Relaxed surfaces of MgZr3O (Cmcm)

Miller indices refer to the conventional cell with roughly a = 3.3 Å, b = 11.8 Å, c = 9.5 Å. A slab's termination, or an adsorbate's site, needn't be the most stable one. Unless it was free, the lattice is the bulk crystal's, which may come from another functional.

A (130) slab (6 Mg, 6 O and 18 Zr atoms), relaxed in RPBE:
30
Lattice="7.7915 0 0 0 9.5651 0 0 0 21.3745" pbc="T T F"
Mg 2.316 2.391 7.373
Zr 7.764 0.295 8.025
Zr 7.764 4.488 8.025
Zr 5.379 2.391 8.141
O 5.656 4.857 8.078
O 5.656 9.49 8.078
Mg 1.311 7.174 8.31
Zr 3.555 5.046 8.552
Zr 5.897 7.174 8.556
Zr 3.555 9.302 8.552
Mg 0.188 2.391 10.028
Zr 3.198 2.391 10.444
Zr 5.788 0.386 10.568
Zr 5.788 4.397 10.568
O 3.485 0 10.687
O 3.485 4.783 10.687
Zr 1.183 5.169 10.807
Zr 1.183 9.179 10.807
Zr 3.773 7.174 10.931
Mg 6.783 7.174 11.346
Zr 3.416 0.263 12.822
Zr 1.073 2.391 12.819
Zr 3.416 4.52 12.822
Mg 5.66 2.391 13.064
Zr 1.592 7.174 13.234
O 1.315 0.075 13.297
O 1.315 4.708 13.297
Zr 6.998 5.077 13.349
Zr 6.998 9.27 13.349
Mg 4.655 7.174 14.001

A (130) slab with N added as an adsorbate (6 Mg, 1 N, 6 O and 18 Zr atoms), relaxed in RPBE with the first 16 atoms held:
31
Lattice="7.7915 0 0 0 9.5651 0 0 0 21.3745" pbc="T T F"
Mg 2.316 2.391 6.123
Zr 7.764 0.295 6.775
Zr 7.764 4.488 6.775
O 5.656 4.857 6.828
O 5.656 9.49 6.828
Zr 5.379 2.391 6.891
Mg 1.311 7.174 7.06
Zr 3.555 5.046 7.302
Zr 5.897 7.174 7.306
Zr 3.555 9.302 7.302
Mg 0.188 2.391 8.778
Zr 3.198 2.391 9.194
Zr 5.788 0.386 9.318
Zr 5.788 4.397 9.318
O 3.485 0 9.437
O 3.485 4.783 9.437
Zr 1.197 9.096 9.378
Zr 1.21 5.19 9.505
Zr 3.765 7.202 9.572
Mg 6.78 7.218 10.15
Zr 3.023 0.344 11.625
Zr 1.004 2.719 11.619
Zr 3.476 4.659 11.558
Mg 5.589 2.361 11.75
Zr 1.518 7.066 11.935
O 1.275 4.833 12.088
Zr 7.5 9.372 12.176
Zr 6.91 5.19 12.261
N 7.115 7.273 12.526
Mg 4.828 7.458 12.535
O 1.341 1.048 12.733

A (130) slab with N added as an adsorbate (6 Mg, 1 N, 6 O and 18 Zr atoms), relaxed in RPBE with the first 16 atoms held:
31
Lattice="7.7915 0 0 0 9.5651 0 0 0 21.3745" pbc="T T F"
Mg 2.316 2.391 6.123
Zr 7.764 0.295 6.775
Zr 7.764 4.488 6.775
O 5.656 4.857 6.828
O 5.656 9.49 6.828
Zr 5.379 2.391 6.891
Mg 1.311 7.174 7.06
Zr 3.555 5.046 7.302
Zr 5.897 7.174 7.306
Zr 3.555 9.302 7.302
Mg 0.188 2.391 8.778
Zr 3.198 2.391 9.194
Zr 5.788 0.386 9.318
Zr 5.788 4.397 9.318
O 3.485 0 9.437
O 3.485 4.783 9.437
Zr 1.165 5.167 9.557
Zr 3.764 7.174 9.642
Zr 1.164 9.181 9.557
Mg 6.752 7.173 10.093
Zr 3.417 0.273 11.577
Zr 1.073 2.391 11.615
Zr 3.416 4.509 11.577
N 3.207 2.392 11.713
Mg 5.591 2.392 11.788
O 1.258 0.036 12.037
O 1.259 4.746 12.038
Zr 1.544 7.175 11.98
Zr 6.939 5.095 12.101
Zr 6.937 9.253 12.099
Mg 4.641 7.173 12.791

A (130) slab (6 Mg, 6 O and 18 Zr atoms), relaxed in RPBE with the first 16 atoms held:
30
Lattice="7.7915 0 0 0 9.5651 0 0 0 21.3745" pbc="T T F"
Mg 2.316 2.391 6.123
Zr 7.764 0.295 6.775
Zr 7.764 4.488 6.775
O 5.656 4.857 6.828
O 5.656 9.49 6.828
Zr 5.379 2.391 6.891
Mg 1.311 7.174 7.06
Zr 3.555 5.046 7.302
Zr 5.897 7.174 7.306
Zr 3.555 9.302 7.302
Mg 0.188 2.391 8.778
Zr 3.198 2.391 9.194
Zr 5.788 0.386 9.318
Zr 5.788 4.397 9.318
O 3.485 0 9.437
O 3.485 4.783 9.437
Zr 1.187 9.075 9.38
Zr 1.185 5.188 9.521
Zr 3.773 7.2 9.624
Mg 6.772 7.225 10.157
Zr 3.04 0.356 11.624
Zr 1.011 2.738 11.643
Zr 3.478 4.645 11.562
Mg 5.627 2.349 11.745
Zr 1.684 7.09 11.902
O 1.271 4.873 12.067
Zr 6.878 5.135 12.148
Zr 7.604 9.39 12.146
Mg 4.78 7.452 12.652
O 1.36 1.065 12.759

A (001) slab (2 Mg, 2 O and 6 Zr atoms), relaxed in RPBE with the first 5 atoms held:
10
Lattice="3.3442 0 0 1.6721 5.9619 0 0 0 22.3952" pbc="T T F"
Mg 1.672 3.027 6.067
Zr 3.344 0.335 6.403
Zr 3.344 4.48 8.42
O 0 0 8.641
Zr 1.672 1.482 8.863
Mg 3.344 2.996 11.01
Zr 1.672 5.696 11.065
Zr 1.672 1.518 13.124
O 1.672 5.945 13.543
Zr 3.344 4.446 13.556

A (001) slab (2 Mg, 2 O and 6 Zr atoms), relaxed in RPBE with the first 5 atoms held:
10
Lattice="3.3442 0 0 1.6721 5.9619 0 0 0 22.3952" pbc="T T F"
Zr 3.344 4.45 6.343
O 1.672 5.943 6.361
Zr 1.672 1.512 6.774
Mg 3.344 2.999 8.863
Zr 1.672 5.696 8.863
Zr 1.672 1.535 11.04
O 3.344 0.004 11.185
Zr 3.344 4.464 11.53
Zr 3.344 0.371 13.455
Mg 1.672 3.054 13.872

A (001) slab with N added as an adsorbate (4 Mg, 1 N, 4 O and 12 Zr atoms), relaxed in RPBE with the first 10 atoms held:
21
Lattice="1.6721 5.9619 0 -6.6884 0 0 0 0 22.3952" pbc="T T F"
Mg -5.016 3.027 6.067
Mg -1.672 3.027 6.067
Zr -3.344 0.335 6.403
Zr 0 0.335 6.403
Zr -3.344 4.48 8.42
Zr 0 4.48 8.42
O -3.344 0 8.641
O 0 0 8.641
Zr -5.016 1.482 8.863
Zr -1.672 1.482 8.863
Mg -3.403 2.978 11.018
Mg 0.057 2.98 11.024
Zr -1.688 5.63 11.036
Zr -4.996 5.66 11.028
Zr -1.685 1.446 12.93
Zr -4.987 1.552 13.346
O -0.015 0.014 13.416
O -1.663 5.898 13.531
Zr 0.096 4.347 13.646
Zr -3.406 4.358 13.637
N -5.011 3.253 14.445

A (001) slab with N added as an adsorbate (4 Mg, 1 N, 4 O and 12 Zr atoms), relaxed in RPBE with the first 10 atoms held:
21
Lattice="1.6721 5.9619 0 -6.6884 0 0 0 0 22.3952" pbc="T T F"
Zr -3.344 4.45 6.343
Zr 0 4.45 6.343
O -5.016 5.943 6.361
O -1.672 5.943 6.361
Zr -5.016 1.512 6.774
Zr -1.672 1.512 6.774
Mg -3.344 2.999 8.863
Mg 0 2.999 8.863
Zr -5.016 5.696 8.863
Zr -1.672 5.696 8.863
Zr -5.018 1.571 11.049
Zr -1.669 1.565 11.062
O -3.342 0.032 11.186
O 0.003 0.032 11.187
Zr -3.345 4.47 11.542
Zr 0.003 4.475 11.481
Zr -3.426 0.215 13.461
Zr -6.602 0.261 13.47
Mg -4.946 3.067 13.837
Mg -1.753 3.031 13.856
N -3.357 4.874 13.877

A (130) slab with CO added as an adsorbate (1 C, 6 Mg, 7 O and 18 Zr atoms), relaxed in r2SCAN with the first 16 atoms held:
32
Lattice="7.726 0 0 0 9.4354 0 0 0 21.3151" pbc="T T F"
Mg 2.301 2.359 6.129
Zr 7.694 0.304 6.754
Zr 7.694 4.414 6.754
Zr 5.304 2.359 6.866
O 5.602 4.773 6.864
O 5.602 9.38 6.864
Mg 1.283 7.077 7.009
Zr 3.519 5.004 7.289
Zr 5.871 7.077 7.312
Zr 3.519 9.15 7.289
Mg 0.184 2.359 8.733
Zr 3.139 2.359 9.135
Zr 5.727 0.408 9.301
Zr 5.727 4.31 9.301
O 3.441 0 9.408
O 3.441 4.718 9.408
Zr 1.163 5.13 9.511
Zr 1.179 9.01 9.504
Zr 3.729 7.077 9.616
Mg 6.653 7.075 10.215
Zr 3.348 0.282 11.503
Zr 1.051 2.39 11.467
Zr 3.382 4.444 11.525
Mg 5.527 2.35 11.748
O 1.28 0.138 11.976
O 1.294 4.64 11.956
Zr 1.42 7.075 12.013
Zr 6.929 4.931 12.209
Zr 6.947 9.224 12.215
Mg 4.594 7.03 12.725
C 6.972 7.015 12.796
O 6.179 7.91 13.615

A (130) slab with CO added as an adsorbate (1 C, 6 Mg, 7 O and 18 Zr atoms), relaxed in r2SCAN with the first 16 atoms held:
32
Lattice="7.726 0 0 0 9.4354 0 0 0 21.3151" pbc="T T F"
Mg 2.301 2.359 6.129
Zr 7.694 0.304 6.754
Zr 7.694 4.414 6.754
Zr 5.304 2.359 6.866
O 5.602 4.773 6.864
O 5.602 9.38 6.864
Mg 1.283 7.077 7.009
Zr 3.519 5.004 7.289
Zr 5.871 7.077 7.312
Zr 3.519 9.15 7.289
Mg 0.184 2.359 8.733
Zr 3.139 2.359 9.135
Zr 5.727 0.408 9.301
Zr 5.727 4.31 9.301
O 3.441 0 9.408
O 3.441 4.718 9.408
Zr 1.186 5.128 9.516
Zr 1.167 9.031 9.535
Zr 3.748 7.075 9.622
Mg 6.689 7.087 10.181
Zr 3.376 0.261 11.531
Zr 1.025 2.359 11.458
Zr 3.368 4.417 11.52
Mg 5.52 2.348 11.8
O 1.298 0.212 11.934
O 1.272 4.631 11.968
Zr 1.402 7.012 12.063
Zr 6.903 4.927 12.167
Zr 6.934 9.188 12.226
Mg 4.62 7.07 12.672
C 6.911 6.984 12.864
O 0.06 7.809 13.612

A (021) slab (12 Mg, 12 O and 36 Zr atoms), relaxed in r2SCAN:
60
Lattice="3.3218 0 0 0 22.2613 0 0 0 30.0159" pbc="T T F"
O 0 21.928 7.894
Mg 0 14.691 8.455
Mg 1.661 3.613 8.556
Zr 1.661 8.981 8.617
Zr 0 19.962 8.621
Zr 1.661 0.485 8.826
Zr 0 6.25 8.979
Zr 0 11.569 8.961
Zr 1.661 17.303 8.97
O 1.661 7.181 10.11
O 0 18.244 10.113
Zr 0 2.559 11.014
Zr 1.661 13.672 10.977
Zr 0 8.131 11.228
Zr 1.661 19.259 11.211
Mg 1.661 10.685 11.295
Mg 0 21.842 11.301
Zr 1.661 5.305 11.486
Zr 0 16.42 11.505
O 1.661 3.118 12.426
O 0 14.242 12.383
Zr 0 12.098 13.437
Zr 1.661 0.987 13.477
Zr 0 3.704 13.802
Mg 0 6.655 13.797
Zr 1.661 14.804 13.785
Mg 1.661 17.775 13.789
Zr 1.661 9.265 13.929
Zr 0 20.398 13.918
O 0 10.264 15.008
O 1.661 21.394 15.008
Zr 0 0.13 16.098
Zr 1.661 11.262 16.087
Mg 1.661 2.752 16.227
Zr 1.661 5.723 16.231
Mg 0 13.873 16.219
Zr 0 16.823 16.214
Zr 1.661 19.54 16.538
Zr 0 8.43 16.579
O 0 6.285 17.633
O 1.661 17.409 17.59
Zr 0 4.108 18.511
Zr 1.661 15.223 18.53
Mg 1.661 9.842 18.721
Mg 0 20.947 18.715
Zr 1.661 1.268 18.805
Zr 0 12.396 18.788
Zr 1.661 6.856 19.039
Zr 0 17.968 19.002
O 0 2.283 19.903
O 1.661 13.347 19.906
Zr 1.661 3.225 21.046
Zr 0 14.278 21.037
Zr 0 8.959 21.055
Zr 1.661 20.042 21.19
Zr 0 0.565 21.395
Zr 1.661 11.547 21.399
Mg 1.661 16.914 21.46
Mg 0 5.836 21.561
O 0 20.86 22.121

A (001) slab (4 Mg, 4 O and 12 Zr atoms), relaxed in r2SCAN with the first 10 atoms held:
20
Lattice="3.3218 0 0 1.6609 5.9046 0 0 0 31.7465" pbc="T T F"
Zr 1.661 1.47 12.218
O 0 0 12.452
Zr 3.322 4.434 12.687
Zr 3.322 0.284 14.811
Mg 1.661 2.928 14.811
Zr 3.322 4.434 16.935
O 0 0 17.17
Zr 1.661 1.47 17.404
Mg 3.322 2.977 19.529
Zr 1.661 5.62 19.529
Zr 3.322 4.384 7.582
O 1.661 5.87 7.644
Zr 1.661 1.485 8.044
Mg 3.322 2.968 10.112
Zr 1.661 5.607 10.076
Zr 1.661 1.501 21.666
O 1.661 5.893 21.833
Zr 3.322 4.413 22.157
Zr 3.322 0.365 24.071
Mg 1.661 3.014 24.467

A (112) slab (16 Mg, 16 O and 48 Zr atoms), relaxed in r2SCAN:
80
Lattice="11.5397 0 0 -1.9124 12.1174 0 0 0 25.5878" pbc="T T F"
O 0.111 0.168 7.84
O 5.831 0.113 7.874
Mg 7.587 3.376 8.079
Mg 6.596 9.231 8.082
Zr 10.312 1.645 8.374
Zr 9.272 7.716 8.409
Zr 4.912 1.756 8.654
Zr 3.932 7.82 8.728
Zr 1.891 0.565 8.835
Zr 0.966 6.693 8.939
Zr 5.719 12.109 8.937
Zr 2.733 10.893 8.985
Zr 3.629 4.896 9.104
Zr 6.643 6.133 9.075
Zr 8.836 10.902 9.198
Mg 0.985 3.466 9.356
Mg 0.043 9.498 9.406
Zr 9.802 4.95 9.451
O 3.909 0.572 10.146
O 9.647 0.594 10.101
O 2.903 6.645 10.241
O 8.664 6.696 10.207
Mg 5.799 3.781 10.786
Mg 4.817 9.859 10.795
Zr 8.482 2.351 10.949
Zr 7.494 8.406 11.025
Zr 3.095 2.383 11.242
Zr 0.048 1.245 11.343
Zr -0.923 7.285 11.348
Zr 2.142 8.434 11.333
Zr 5.82 0.587 11.528
Zr 4.842 6.679 11.525
Zr 1.703 5.461 11.666
Zr 0.832 11.546 11.655
Zr 6.994 11.629 11.896
Zr 7.877 5.58 11.97
Mg 9.676 10.16 12.063
Mg 10.565 4.074 12.205
O 1.976 1.229 12.775
O 7.738 1.204 12.76
O 0.958 7.265 12.813
O 6.735 7.29 12.828
Mg 3.909 4.42 13.383
Mg 2.886 10.452 13.525
Zr 6.596 2.914 13.618
Zr 5.567 8.983 13.692
Zr 1.231 3.033 13.922
Zr 0.19 9.066 13.933
Zr 9.632 1.814 14.063
Zr 8.654 7.907 14.06
Zr 3.857 1.209 14.24
Zr 2.886 7.249 14.245
Zr 0.792 0.06 14.255
Zr -0.161 6.111 14.346
Zr 6.98 0.088 14.563
Zr 5.991 6.143 14.639
Mg 8.675 4.713 14.802
Mg 7.744 10.753 14.793
O 0.031 1.849 15.346
O 5.81 1.798 15.381
O -0.975 7.922 15.442
O 4.826 7.9 15.487
Zr 4.672 3.544 16.137
Mg 1.949 5.028 16.232
Mg 0.979 11.113 16.182
Zr 3.725 9.71 16.39
Zr 7.831 2.361 16.513
Zr 10.845 3.598 16.484
Zr 1.968 1.801 16.649
Zr 9.828 9.719 16.603
Zr 6.842 8.502 16.651
Zr 1.043 7.929 16.752
Zr 10.541 0.674 16.859
Zr 9.561 6.738 16.934
Zr 5.202 0.778 17.179
Zr 4.162 6.848 17.213
Mg 6.887 5.118 17.509
Mg 5.966 11.381 17.506
O 2.823 8.326 17.748
O 8.643 8.381 17.714

A (131) slab (10 Mg, 10 O and 30 Zr atoms), relaxed in r2SCAN with the first 20 atoms held:
50
Lattice="7.726 0 0 2.1423 9.771 0 0 0 26.8384" pbc="T T F"
Zr 1.517 4.807 11.113
Zr 3.494 7.443 11.299
Mg 4.608 4.694 11.533
O 9.025 7.133 11.548
Mg 5.716 9.571 11.564
Zr 6.83 6.823 11.798
Zr 8.808 9.458 11.984
Zr 1.352 1.774 12.403
O 6.883 1.917 12.774
Zr 4.688 2.06 13.145
Zr 7.1 4.148 13.564
Zr 9.077 6.783 13.751
Mg 2.466 4.034 13.985
O 6.883 6.473 14
Mg 3.574 8.912 14.015
Zr 4.688 6.163 14.249
Zr 6.665 8.799 14.435
Zr 6.935 1.115 14.854
O 4.741 1.258 15.226
Zr 2.546 1.401 15.597
Zr 5.462 3.032 7.772
O 3.459 3.561 7.931
Zr 1.326 3.305 8.36
Mg 6.806 5.385 8.895
Zr 3.644 5.472 8.881
O 3.444 7.797 8.964
Zr 5.57 8.098 9.021
Mg 5.713 0.402 9.103
Zr 9.021 7.431 9.402
Zr 1.031 0.311 9.605
Zr 3.514 2.355 9.991
O 1.255 2.562 10.353
Zr 6.767 2.759 10.627
Zr 4.985 3.465 16.068
Zr 6.983 6.193 16.289
Mg 8.047 3.356 16.423
O 4.77 5.817 16.418
Mg 9.183 8.289 16.385
Zr 2.537 5.49 16.618
Zr 4.46 8.162 17.017
Zr 4.79 0.386 17.247
O 2.595 0.616 17.709
Zr 0.456 0.739 17.946
Zr 2.879 2.862 18.311
Zr 4.756 5.417 18.539
Zr 8.189 4.855 18.937
Mg 5.942 2.633 19.037
O 2.63 5.067 18.975
Zr 2.278 7.338 19.031
Mg 6.92 7.626 19.146

A (132) slab (10 Mg, 10 O and 30 Zr atoms), relaxed in r2SCAN:
50
Lattice="7.726 0 0 -3.4414 10.7148 0 0 0 25.8546" pbc="T T F"
Mg 3.381 5.951 7.705
Zr 0.316 6.181 7.854
Zr -0.064 2.951 8.173
O 0.01 8.385 8.414
Zr 2.175 8.615 8.498
O 5.65 3.1 8.651
Zr -2.143 7.938 8.741
Mg 0.192 0.007 8.859
Zr 3.461 3.003 8.946
Zr -0.258 10.428 9.475
Zr 5.913 4.994 9.737
Mg 1.22 4.683 10.165
Zr 5.709 1.626 10.276
Zr 0.077 7.496 10.62
O 3.469 1.719 10.691
Zr 3.349 6.72 10.769
O -2.165 7.13 10.75
Zr 1.247 1.821 11.039
Mg 2.283 9.472 11.297
Zr -2.404 9.321 11.596
Zr 3.701 3.722 11.988
Mg -0.948 3.536 12.308
Zr 3.486 0.47 12.525
Zr 5.619 6.264 12.771
O 1.299 0.546 12.927
O 3.441 5.903 12.927
Zr 1.264 5.542 13.083
Zr 6.839 0.621 13.329
Mg 0.105 8.27 13.547
Zr 3.181 8.083 13.867
Zr 1.561 2.485 14.258
Mg 4.6 2.334 14.558
Zr -2.09 9.985 14.816
O 1.322 4.675 15.104
Zr 3.534 5.085 15.085
Zr -0.92 4.31 15.235
O 3.414 10.087 15.164
Zr 1.174 10.18 15.578
Mg -2.063 7.123 15.689
Zr 0.97 6.812 16.118
Zr 7.14 1.378 16.379
Zr 3.422 8.803 16.908
Mg 2.406 1.084 16.996
Zr 1.3 3.868 17.114
O 1.233 8.706 17.203
Zr 4.708 3.191 17.357
O -0.853 3.421 17.441
Zr -0.779 8.855 17.681
Zr -1.16 5.625 18
Mg 3.502 5.854 18.149

A (150) slab (12 Mg, 12 O and 36 Zr atoms), relaxed in r2SCAN:
60
Lattice="9.4354 0 0 0 10.1896 0 0 0 25.6267" pbc="T T F"
Mg 7.077 5.236 7.465
O 4.812 0.645 7.921
O 9.341 0.645 7.921
Zr 4.839 2.838 7.88
Zr 9.315 2.838 7.88
Zr 2.359 0.803 8.044
Mg 2.359 5.996 8.016
Zr 7.077 0.608 8.387
Zr 0.331 8.734 8.398
Zr 4.386 8.734 8.398
Mg 7.077 7.837 9.318
Zr 2.359 3.453 9.731
Zr 4.927 5.605 9.695
Zr 9.226 5.605 9.695
Zr 7.077 3.239 10.018
O 0.009 3.355 9.96
O 4.709 3.355 9.96
Zr 0.189 1.134 10.236
Zr 4.529 1.134 10.236
Mg 2.359 9.2 10.525
Mg 7.077 0.346 11.439
Zr 2.359 6.292 11.516
Zr 4.987 8.293 11.583
Zr 9.167 8.293 11.583
O 4.722 6.092 11.838
O 9.431 6.092 11.838
Zr 0.198 3.882 12.054
Zr 4.52 3.882 12.054
Zr 7.077 5.907 12.087
Mg 2.359 1.655 12.401
Mg 7.077 2.97 13.225
Zr 2.359 8.908 13.539
Zr 4.915 0.743 13.572
Zr 9.238 0.743 13.572
O 0.005 8.722 13.788
O 4.713 8.722 13.788
Zr 0.269 6.522 14.044
Zr 4.449 6.522 14.044
Zr 7.077 8.522 14.11
Mg 2.359 4.279 14.187
Mg 7.077 5.615 15.102
Zr 4.906 3.491 15.391
Zr 9.247 3.491 15.391
Zr 2.359 1.386 15.608
O 4.727 1.27 15.667
O 9.426 1.27 15.667
Zr 7.077 1.172 15.896
Zr 0.21 9.209 15.932
Zr 4.508 9.209 15.932
Mg 2.359 6.978 16.308
Zr 2.359 4.017 17.239
Zr 5.049 6.081 17.229
Zr 9.104 6.081 17.229
Zr 7.077 3.822 17.583
Mg 7.077 8.818 17.61
Zr 0.121 1.787 17.746
Zr 4.597 1.787 17.746
O 0.095 3.98 17.706
O 4.623 3.98 17.706
Mg 2.359 9.579 18.162

A (134) slab (12 Mg, 12 O and 36 Zr atoms), relaxed in r2SCAN:
60
Lattice="7.726 0 0 0.8431 13.8616 0 0 0 24.4827" pbc="T T F"
Mg 2.981 13.849 7.412
Zr 2.049 3.168 7.628
Zr 6.341 10.403 7.972
Zr 6.183 13.693 7.978
O 7.782 3.21 8.148
Zr 2.259 9.656 8.053
Mg 5.461 6.238 8.165
O 4.3 10.165 8.182
Zr 2.296 6.512 8.283
Zr 5.617 3.03 8.355
Mg 0.95 12.117 9.108
Zr 0.095 1.356 9.316
Zr 4.074 11.917 9.53
O 5.574 1.363 9.714
Zr 7.629 7.945 9.681
O 2.135 8.282 9.693
Zr 4.388 8.599 9.719
Zr 0.296 4.717 9.767
Zr 3.339 1.296 9.941
Mg 3.363 4.341 10.01
Mg 6.566 10.373 10.973
Zr 6.478 13.415 10.99
Zr 5.549 5.981 11.34
Zr 1.918 10.018 11.263
O 7.71 6.444 11.386
Zr 2.169 6.796 11.371
O 4.285 13.378 11.39
Zr 5.859 2.785 11.529
Mg 1.212 2.545 11.758
Zr 2.093 13.286 11.757
Mg 4.372 8.44 12.725
Zr 4.334 11.561 12.726
Zr 7.451 8.2 12.954
Zr 3.415 4.19 13.112
O 5.6 4.541 13.097
Zr 7.761 5.004 13.142
O 2.142 11.469 13.093
Zr 3.666 0.967 13.219
Mg 6.743 0.612 13.509
Zr 7.675 11.433 13.493
Mg 2.221 6.644 14.473
Zr 2.245 9.69 14.542
Zr 5.288 6.269 14.715
Zr 1.196 2.386 14.764
O 3.448 2.703 14.789
Zr 5.681 3.04 14.801
O 7.735 9.622 14.769
Zr 2.353 12.93 14.953
Zr 5.488 9.63 15.167
Mg 5.476 12.731 15.374
Zr 7.693 7.955 16.128
Zr 3.288 4.473 16.2
O 1.284 0.821 16.301
Mg 7.849 4.748 16.317
O 5.527 7.775 16.335
Zr 3.325 1.329 16.43
Zr 6.968 0.583 16.511
Zr 7.97 11.154 16.505
Zr 3.534 7.817 16.855
Mg 3.445 10.998 17.071

A (151) slab (12 Mg, 12 O and 36 Zr atoms), relaxed in r2SCAN with the first 23 atoms held:
60
Lattice="10.0031 0 0 -2.7577 9.8093 0 0 0 26.0718" pbc="T T F"
Zr 5.572 4.207 11.028
Zr 7.024 7.078 10.994
O 7.797 5.004 11.272
Zr 8.57 2.93 11.55
Zr 0.019 5.801 11.516
Zr 1.914 8.453 12.031
Mg 1.122 1.336 12.235
Mg 6.123 1.365 12.196
O 2.244 6.255 12.215
Zr 2.574 4.057 12.399
Zr 4.469 6.709 12.914
Zr 5.921 9.58 12.88
O 6.694 7.506 13.158
Zr 7.467 5.432 13.436
Zr -1.084 8.303 13.402
Zr 3.568 1.146 13.917
Mg 0.019 3.838 14.121
Mg 5.02 3.867 14.082
O 1.141 8.757 14.101
Zr 1.471 6.559 14.285
Zr 7.576 2.273 14.766
Zr 3.366 9.211 14.8
O 8.348 0.199 15.044
O -2.089 9.517 7.726
Mg 1.019 5.756 7.934
Zr 2.359 0.844 7.988
Zr -1.518 7.616 8.173
Mg 5.552 6.308 8.346
O 4.595 1.317 8.385
Zr 4.06 3.497 8.4
Zr 1.836 8.888 8.805
Zr 8.064 4.547 9.145
Zr 6.586 1.796 9.265
O 8.835 2.467 9.268
Zr 9.644 0.442 9.49
Zr 1.082 3.19 9.616
Zr 3.015 5.969 10.184
Mg 4.456 8.717 10.249
O 3.326 3.753 10.396
Zr 3.704 1.566 10.584
Mg -0.566 8.8 10.589
Zr 0.577 1.024 15.311
Zr 6.369 7.93 15.341
Zr 2.466 3.669 15.734
Mg 3.925 6.323 15.846
O 2.852 1.48 15.942
Mg -1.093 6.326 16.086
Zr 0.375 9.063 16.117
Zr 5.096 2.011 16.722
Zr 6.474 4.75 16.681
O 7.352 2.695 17.04
Zr -0.486 3.386 17.028
Zr 8.094 0.564 17.187
Zr 1.445 6.062 17.537
Zr 2.11 1.798 17.926
O 1.487 3.894 17.905
Mg -2.058 8.751 17.979
Mg 2.653 9.02 18.066
Zr 3.911 4.51 18.224
Zr 5.222 7.233 18.263

A (131) slab (20 Mg, 20 O and 60 Zr atoms), relaxed in r2SCAN:
100
Lattice="10.0031 0 0 -3.3092 15.0934 0 0 0 27.2574" pbc="T T F"
O 4.712 1.44 7.712
Zr 3.899 3.28 7.973
Zr 2.485 10.672 8.025
Mg 0.766 5.587 8.421
Zr 6.632 1.373 8.47
Mg -1.049 13.142 8.533
Mg 5.548 5.752 8.618
Zr 4.981 8.794 8.563
O 7.241 9.465 8.624
Mg 3.811 13.39 8.584
Zr 6.314 15.008 8.638
O 8.933 1.949 8.652
Zr 8.04 7.441 8.701
Zr 8.12 4.021 9.048
Zr 6.37 11.514 8.972
Zr 1.066 2.687 9.247
Zr -0.593 10.212 9.248
Zr 3.68 0.697 9.482
Zr 2.003 8.249 9.69
O 3.351 2.879 9.97
O 1.68 10.409 9.99
Zr 1.376 12.611 10.333
Zr 3.062 5.103 10.404
Zr 5.592 3.189 10.738
Zr 3.907 10.679 10.732
Zr 6.929 9.369 10.944
Zr 8.609 1.838 10.963
Mg 1.145 0.091 11.142
Mg 6.086 0.158 11.139
O 6.1 11.475 11.148
O 7.804 3.941 11.216
Mg -0.53 7.674 11.248
Mg 4.473 7.686 11.258
Zr 5.332 13.561 11.332
Zr 7.015 6.024 11.402
Zr 0.045 4.666 11.532
Zr -1.639 12.163 11.516
Zr 2.583 2.671 12.025
Zr 0.932 10.248 12.049
O 2.25 4.855 12.436
O 0.576 12.426 12.382
Zr 1.935 7.051 12.794
Zr 0.267 14.61 12.759
Zr 2.803 12.698 13.192
Zr 4.49 5.127 13.264
Zr 5.79 11.338 13.332
Zr 7.48 3.781 13.388
Mg 0.01 2.069 13.643
Mg 5.029 2.092 13.614
Mg -1.648 9.617 13.63
Mg 3.378 9.637 13.627
O 5.02 13.408 13.598
O 6.713 5.846 13.659
Zr 7.562 0.38 13.869
Zr 5.943 7.916 13.925
Zr -2.76 14.128 13.994
Zr -1.073 6.557 14.066
Zr 1.463 4.645 14.498
Zr -0.205 12.203 14.463
O -0.519 14.4 14.822
O 1.154 6.828 14.875
Zr 2.457 1.49 15.233
Zr 0.798 9.007 15.208
Zr 3.369 7.091 15.742
Zr 1.685 14.588 15.726
Zr 6.401 5.694 15.926
Zr 4.718 13.231 15.856
O 7.238 0.22 16.041
Mg 2.26 11.581 16.009
Mg 7.26 11.568 16
Mg 8.956 4.003 16.119
Mg 3.894 4.07 16.115
O 5.633 7.78 16.11
Zr 6.433 2.323 16.294
Zr 4.804 9.886 16.313
Zr 9.45 0.972 16.519
Zr 7.826 8.576 16.525
Zr 0.354 6.643 16.924
Zr -1.332 14.152 16.853
O 1.689 1.282 17.287
O 0.05 8.846 17.267
Zr -0.273 11.006 17.567
Zr 1.359 3.464 17.775
Zr 3.973 1.475 18.01
Zr 2.323 9.043 18.009
Zr 6.923 0.14 18.209
Zr 5.363 7.741 18.285
O 6.109 2.212 18.605
Zr 5.419 4.247 18.62
O 4.493 9.79 18.634
Zr 3.693 11.814 18.557
Mg 6.185 13.503 18.64
Mg 7.922 5.865 18.674
Mg 2.779 6.112 18.724
Zr 6.752 10.46 18.694
Zr 8.411 2.788 18.787
Mg 0.964 13.668 18.836
Zr -0.755 8.583 19.232
Zr 1.14 0.881 19.284
O 0.327 2.721 19.546

A (112) slab (8 Mg, 8 O and 24 Zr atoms), relaxed in r2SCAN with the first 16 atoms held:
40
Lattice="6.1337 0 0 1.7989 11.3986 0 0 0 24.9315" pbc="T T F"
Zr 4.269 11.236 10.616
Zr 4.96 8.012 10.75
Zr 4.609 2.226 10.878
Zr 7.099 10.401 11.012
Zr 6.2 5.09 11.275
Mg 1.966 7.517 11.481
O 4.335 4.222 12.138
O 5.234 9.922 12.138
Mg 0.57 0.928 12.794
Zr 2.47 3.354 13
Zr 3.369 9.442 13.263
Zr 4.061 6.218 13.397
Zr 3.709 0.432 13.525
Zr 6.2 8.607 13.659
Zr 5.3 3.296 13.922
Mg 1.067 5.723 14.128
Mg 2.26 4.358 7.382
Zr 4.259 6.792 7.769
Zr 3.352 1.541 8.058
Zr 5.851 9.777 8.273
Zr 6.238 0.78 8.436
Zr 5.452 3.924 8.391
Zr 7.126 6.812 8.719
Mg 2.868 9.305 8.747
O 4.362 0.339 9.54
O 5.197 6.004 9.514
Mg 1.479 2.712 10.159
Zr 3.317 5.129 10.344
O 3.436 2.44 14.797
O 4.316 8.132 14.763
Mg 7.605 10.526 15.474
Zr 1.546 1.538 15.671
Zr 3.201 4.519 15.982
Zr 2.473 7.647 15.964
Zr 4.654 10.068 16.105
Zr 5.314 6.915 16.243
Zr 4.378 1.595 16.518
Mg 6.411 4.004 16.76
O 2.744 0.474 17.1
O 3.565 6.262 17.088
